Relaxed point defects in LiInHf2S6 (I41/amd)

Each is one defect in a periodic cell, named by the atoms that it adds and removes. Nearby atoms may have rearranged, and its site needn't be the most stable one. Unless it was free, the lattice is the bulk crystal's, which may come from another functional.

One interstitial Cu atom (CuHf16In8Li8S48), relaxed in r2SCAN+rVV10 with the lattice free:
81
Lattice="7.3877 7.3877 0 7.3933 -7.3933 0 -11.0899 11.09 -16.004" pbc="T T T"
S -5.493 5.534 -15.877
S -1.898 5.534 -15.877
S -5.498 12.942 -15.877
S -1.903 12.941 -15.877
Li -7.386 9.239 -14.712
Li -0.011 9.236 -14.712
S -3.698 3.763 -13.299
S -0.01 3.8 -13.281
Hf -5.478 5.572 -13.326
Hf -1.917 5.569 -13.327
S -3.696 7.306 -13.312
S 0.007 7.282 -13.281
S -3.7 11.17 -13.312
S 0.005 11.191 -13.281
Hf -5.48 12.907 -13.327
Hf -1.918 12.904 -13.326
S -3.699 14.713 -13.299
S -0.013 14.673 -13.281
Cu 3.692 9.235 -12.025
S -1.78 1.845 -10.752
S -1.742 5.533 -10.77
S 1.739 5.549 -10.77
S 1.777 9.237 -10.752
S -1.745 12.941 -10.77
S 1.737 12.923 -10.77
Hf 0.026 3.626 -10.724
Hf -7.364 7.458 -10.725
Hf -0.029 7.456 -10.724
S -5.63 9.24 -10.739
S -1.766 9.235 -10.739
Hf -0.032 11.018 -10.725
Li 3.694 5.532 -9.339
Li -3.697 5.55 -9.339
S -0.008 0.049 -8.174
S -0.009 3.645 -8.174
S 0.006 7.438 -8.174
S 0.005 11.033 -8.174
In 1.849 1.846 -8.004
In -1.852 9.236 -8.004
In 1.851 9.235 -7.969
In 5.534 9.235 -7.969
S 3.695 0.042 -7.883
S 3.695 3.647 -7.883
S 3.693 7.429 -7.883
S 3.692 11.041 -7.883
Li -0.001 5.541 -6.699
Li 7.389 5.538 -6.702
S 1.959 -1.85 -5.281
S 5.433 -1.85 -5.281
Hf 3.696 0.085 -5.316
S 1.923 1.844 -5.309
S 5.467 1.845 -5.309
Hf 3.694 3.604 -5.316
S 1.957 5.539 -5.281
S 5.432 5.539 -5.281
Hf 3.693 7.468 -5.315
S 1.92 9.234 -5.3
S 5.465 9.236 -5.3
Hf 3.691 11.002 -5.315
S 3.697 -3.589 -2.766
S 3.697 -0.114 -2.766
S 3.693 3.803 -2.766
S 3.693 7.278 -2.766
Hf 5.633 -1.851 -2.731
S 7.392 -0.08 -2.738
S -0.002 3.769 -2.738
S 7.388 3.766 -2.746
Hf 1.758 5.54 -2.731
Hf 5.622 5.539 -2.732
Hf 9.156 5.537 -2.732
S 7.39 7.311 -2.746
Li 3.695 1.844 -1.348
Li 11.086 1.842 -1.345
S 5.589 -1.852 -0.164
S 9.195 -1.852 -0.164
S 5.583 5.539 -0.163
S 9.195 5.538 -0.163
In 7.389 3.697 -0.078
In 7.389 7.38 -0.078
In 7.393 -3.699 -0.043
In 7.39 -0.006 -0.043
